Relaxed structures from a DFT study of Br2 adsorbed on bare Co(0001)

They can include metastable forms and reference structures, such as a clean host or a free molecule. Learned potentials proposed many of the starting structures, and made any amorphous part.

A slab (Br2Co64, net moment 115.6 μB), relaxed in r2SCAN+rVV10 with the first 32 atoms held:
66
Lattice="9.8533 0 0 -4.9267 8.5332 0 0 0 23" pbc="T T F"
Co 0 1.422 5
Co 2.463 1.422 5
Co 4.927 1.422 5
Co 7.39 1.422 5
Co -1.232 3.555 5
Co 1.232 3.555 5
Co 3.695 3.555 5
Co 6.158 3.555 5
Co -2.463 5.689 5
Co 0 5.689 5
Co 2.463 5.689 5
Co 4.927 5.689 5
Co -3.695 7.822 5
Co -1.232 7.822 5
Co 1.232 7.822 5
Co 3.695 7.822 5
Co 1.232 0.711 7.001
Co 3.695 0.711 7.001
Co 6.158 0.711 7.001
Co 8.622 0.711 7.001
Co 0 2.844 7.001
Co 2.463 2.844 7.001
Co 4.927 2.844 7.001
Co 7.39 2.844 7.001
Co -1.232 4.978 7.001
Co 1.232 4.978 7.001
Co 3.695 4.978 7.001
Co 6.158 4.978 7.001
Co -2.463 7.111 7.001
Co 0 7.111 7.001
Co 2.463 7.111 7.001
Co 4.927 7.111 7.001
Co 6.133 3.57 9.046
Co 2.436 5.705 9.044
Co -0.03 1.439 9.102
Co 2.432 1.433 9.073
Co 4.886 1.439 9.056
Co 7.364 1.435 9.062
Co -1.256 3.571 9.062
Co 1.19 3.566 9.056
Co 3.661 3.574 9.053
Co -2.499 5.716 9.056
Co -0.033 5.717 9.061
Co 4.893 5.709 9.053
Co -3.72 7.844 9.073
Co -1.261 7.839 9.103
Co 1.191 7.836 9.061
Co 3.665 7.853 9.056
Co 1.223 0.717 11.03
Co 6.143 0.736 10.959
Co 8.557 0.698 11.049
Co 3.677 0.77 11.04
Co -0.021 2.908 11.049
Co 2.455 2.876 10.964
Co 4.901 2.861 10.971
Co 7.343 2.872 10.97
Co -1.26 4.98 10.959
Co 1.213 4.993 10.959
Co 3.665 4.996 10.98
Co 6.132 4.992 10.972
Co -2.523 7.098 11.04
Co 0.017 7.102 11.05
Co 2.441 7.121 10.96
Co 4.896 7.104 10.964
Br -0.028 1.44 13.038
Br -1.253 7.835 13.029

A slab (Br2Co64, net moment 115.5 μB), relaxed in r2SCAN+rVV10 with the first 32 atoms held:
66
Lattice="9.8533 0 0 -4.9267 8.5332 0 0 0 23" pbc="T T F"
Co 0 1.42 5
Co 2.46 1.42 5
Co 4.93 1.42 5
Co 7.39 1.42 5
Co -1.23 3.56 5
Co 1.23 3.56 5
Co 3.7 3.56 5
Co 6.16 3.56 5
Co -2.46 5.69 5
Co 0 5.69 5
Co 2.46 5.69 5
Co 4.93 5.69 5
Co -3.7 7.82 5
Co -1.23 7.82 5
Co 1.23 7.82 5
Co 3.7 7.82 5
Co 1.23 0.71 7
Co 3.7 0.71 7
Co 6.16 0.71 7
Co 8.62 0.71 7
Co 0 2.84 7
Co 2.46 2.84 7
Co 4.93 2.84 7
Co 7.39 2.84 7
Co -1.23 4.98 7
Co 1.23 4.98 7
Co 3.7 4.98 7
Co 6.16 4.98 7
Co -2.46 7.11 7
Co 0 7.11 7
Co 2.46 7.11 7
Co 4.93 7.11 7
Co 7.355 1.44 9.041
Co 6.123 3.57 9.047
Co 2.428 5.711 9.045
Co 4.898 5.708 9.04
Co 3.659 7.841 9.046
Co -0.028 1.431 9.059
Co 2.426 1.439 9.097
Co 4.882 1.434 9.059
Co -1.264 3.58 9.055
Co 1.2 3.568 9.052
Co 3.654 3.571 9.059
Co -2.493 5.708 9.084
Co -0.042 5.708 9.081
Co -3.714 7.844 9.072
Co -1.267 7.845 9.103
Co 1.188 7.832 9.059
Co 1.165 0.707 11.049
Co 6.135 0.721 10.963
Co 8.584 0.72 10.97
Co 7.362 2.848 10.97
Co -0.05 2.859 10.957
Co 2.432 2.91 11.031
Co 4.919 2.868 10.965
Co -1.257 4.967 11.042
Co 1.23 4.984 10.957
Co 3.667 5.003 10.963
Co 6.094 4.98 10.973
Co -2.508 7.1 11.036
Co 2.432 7.131 10.97
Co 4.895 7.127 10.961
Co 3.708 0.746 11.053
Co -0.018 7.128 11.05
Br 2.414 1.503 13.036
Br -1.251 6.37 13.052

A slab (Br2Co64, net moment 104.5 μB), relaxed in rev-vdW-DF2 with the first 32 atoms held:
66
Lattice="9.8918 0 0 -4.9459 8.5665 0 0 0 23.0897" pbc="T T F"
Co 0 1.428 5.019
Co 2.473 1.428 5.019
Co 4.946 1.428 5.019
Co 7.419 1.428 5.019
Co -1.237 3.569 5.019
Co 1.237 3.569 5.019
Co 3.709 3.569 5.019
Co 6.182 3.569 5.019
Co -2.473 5.711 5.019
Co 0 5.711 5.019
Co 2.473 5.711 5.019
Co 4.946 5.711 5.019
Co -3.709 7.853 5.019
Co -1.237 7.853 5.019
Co 1.237 7.853 5.019
Co 3.709 7.853 5.019
Co 1.237 0.714 7.028
Co 3.709 0.714 7.028
Co 6.182 0.714 7.028
Co 8.656 0.714 7.028
Co 0 2.855 7.028
Co 2.473 2.855 7.028
Co 4.946 2.855 7.028
Co 7.419 2.855 7.028
Co -1.237 4.997 7.028
Co 1.237 4.997 7.028
Co 3.709 4.997 7.028
Co 6.182 4.997 7.028
Co -2.473 7.139 7.028
Co 0 7.139 7.028
Co 2.473 7.139 7.028
Co 4.946 7.139 7.028
Co 0.004 1.427 9.093
Co 2.471 1.421 9.066
Co 4.949 1.429 9.059
Co 7.427 1.421 9.067
Co -1.226 3.565 9.07
Co 1.232 3.564 9.07
Co 3.711 3.576 9.07
Co 6.187 3.574 9.071
Co -2.477 5.704 9.067
Co 0.004 5.713 9.059
Co 2.484 5.706 9.067
Co 4.949 5.709 9.093
Co -3.712 7.855 9.075
Co -1.234 7.852 9.063
Co 1.24 7.851 9.064
Co 3.718 7.857 9.076
Co 3.716 0.712 11.002
Co 6.176 0.711 11.002
Co 8.622 0.704 11.05
Co 4.948 2.828 10.997
Co 2.49 2.859 10.991
Co 7.405 2.861 10.992
Co -1.228 5.003 10.995
Co 1.232 5.003 10.995
Co -2.444 7.145 10.994
Co 0.002 7.137 11.01
Co 2.447 7.147 10.995
Co 4.947 7.142 11.033
Co 1.272 0.701 11.051
Co 0.001 2.896 11.056
Co 3.674 4.981 11.058
Co 6.22 4.979 11.059
Br -0.002 1.427 13.041
Br 4.95 5.697 13.052

A slab (Br2Co64, net moment 106.3 μB), relaxed in vdW-DF2 with the first 32 atoms held:
66
Lattice="10.2031 0 0 -5.1016 8.8362 0 0 0 23.8165" pbc="T T F"
Co 0 1.472 5.178
Co 2.55 1.472 5.178
Co 5.102 1.472 5.178
Co 7.652 1.472 5.178
Co -1.276 3.681 5.178
Co 1.276 3.681 5.178
Co 3.826 3.681 5.178
Co 6.377 3.681 5.178
Co -2.55 5.891 5.178
Co 0 5.891 5.178
Co 2.55 5.891 5.178
Co 5.102 5.891 5.178
Co -3.826 8.1 5.178
Co -1.276 8.1 5.178
Co 1.276 8.1 5.178
Co 3.826 8.1 5.178
Co 1.276 0.736 7.25
Co 3.826 0.736 7.25
Co 6.377 0.736 7.25
Co 8.928 0.736 7.25
Co 0 2.945 7.25
Co 2.55 2.945 7.25
Co 5.102 2.945 7.25
Co 7.652 2.945 7.25
Co -1.276 5.155 7.25
Co 1.276 5.155 7.25
Co 3.826 5.155 7.25
Co 6.377 5.155 7.25
Co -2.55 7.363 7.25
Co 0 7.363 7.25
Co 2.55 7.363 7.25
Co 5.102 7.363 7.25
Co 5.106 1.473 9.341
Co 0.005 5.893 9.343
Co -1.27 8.098 9.347
Co 1.28 8.097 9.349
Co 0.006 1.471 9.393
Co 2.548 1.463 9.354
Co 7.665 1.463 9.356
Co -1.261 3.673 9.361
Co 1.27 3.674 9.359
Co 3.831 3.691 9.358
Co 6.384 3.688 9.359
Co -2.556 5.88 9.354
Co 2.567 5.883 9.354
Co 5.106 5.887 9.39
Co -3.829 8.103 9.369
Co 3.84 8.104 9.37
Co 3.835 0.733 11.342
Co 6.371 0.733 11.344
Co 5.105 2.907 11.334
Co 2.575 2.95 11.327
Co 7.633 2.952 11.33
Co -1.266 5.161 11.336
Co 1.27 5.16 11.335
Co -2.513 7.371 11.331
Co 2.518 7.374 11.332
Co 1.322 0.719 11.405
Co 8.886 0.723 11.404
Co 0.001 2.995 11.411
Co 3.781 5.134 11.413
Co 6.424 5.132 11.415
Co 0.003 7.359 11.353
Co 5.104 7.365 11.381
Br 0.002 1.473 13.516
Br 5.098 5.872 13.526

A slab (Br2Co64, net moment 108.7 μB), relaxed in RPBE with the first 32 atoms held:
66
Lattice="10.0524 0 0 -5.0262 8.7056 0 0 0 23.4646" pbc="T T F"
Co 0 1.451 5.101
Co 2.513 1.451 5.101
Co 5.027 1.451 5.101
Co 7.539 1.451 5.101
Co -1.257 3.627 5.101
Co 1.257 3.627 5.101
Co 3.77 3.627 5.101
Co 6.282 3.627 5.101
Co -2.513 5.804 5.101
Co 0 5.804 5.101
Co 2.513 5.804 5.101
Co 5.026 5.804 5.101
Co -3.77 7.98 5.101
Co -1.257 7.98 5.101
Co 1.257 7.98 5.101
Co 3.77 7.98 5.101
Co 1.257 0.725 7.142
Co 3.77 0.725 7.142
Co 6.282 0.725 7.142
Co 8.796 0.725 7.142
Co 0 2.901 7.142
Co 2.513 2.901 7.142
Co 5.027 2.901 7.142
Co 7.539 2.901 7.142
Co -1.257 5.079 7.142
Co 1.257 5.079 7.142
Co 3.77 5.079 7.142
Co 6.282 5.079 7.142
Co -2.513 7.255 7.142
Co 0 7.255 7.142
Co 2.513 7.255 7.142
Co 5.027 7.255 7.142
Co 2.506 1.445 9.219
Co 7.545 1.444 9.221
Co 5.025 1.455 9.209
Co -1.25 3.623 9.224
Co 1.248 3.623 9.222
Co 3.767 3.636 9.223
Co 6.285 3.634 9.224
Co -2.523 5.797 9.219
Co -0.001 5.809 9.209
Co 2.522 5.8 9.219
Co 5.025 5.803 9.249
Co -3.777 7.985 9.233
Co -1.258 7.98 9.213
Co 1.256 7.98 9.214
Co 3.776 7.986 9.234
Co 0 1.452 9.25
Co 1.289 0.715 11.235
Co 3.773 0.724 11.174
Co 6.274 0.724 11.175
Co 8.76 0.719 11.233
Co -0.003 2.945 11.236
Co 2.527 2.907 11.164
Co 5.025 2.874 11.171
Co 7.521 2.908 11.166
Co -1.252 5.086 11.167
Co 1.248 5.085 11.167
Co 3.729 5.064 11.238
Co 6.317 5.062 11.242
Co -2.487 7.262 11.168
Co -0.002 7.253 11.182
Co 2.483 7.266 11.169
Co 5.024 7.257 11.22
Br 0 1.467 13.265
Br 5.017 5.772 13.276
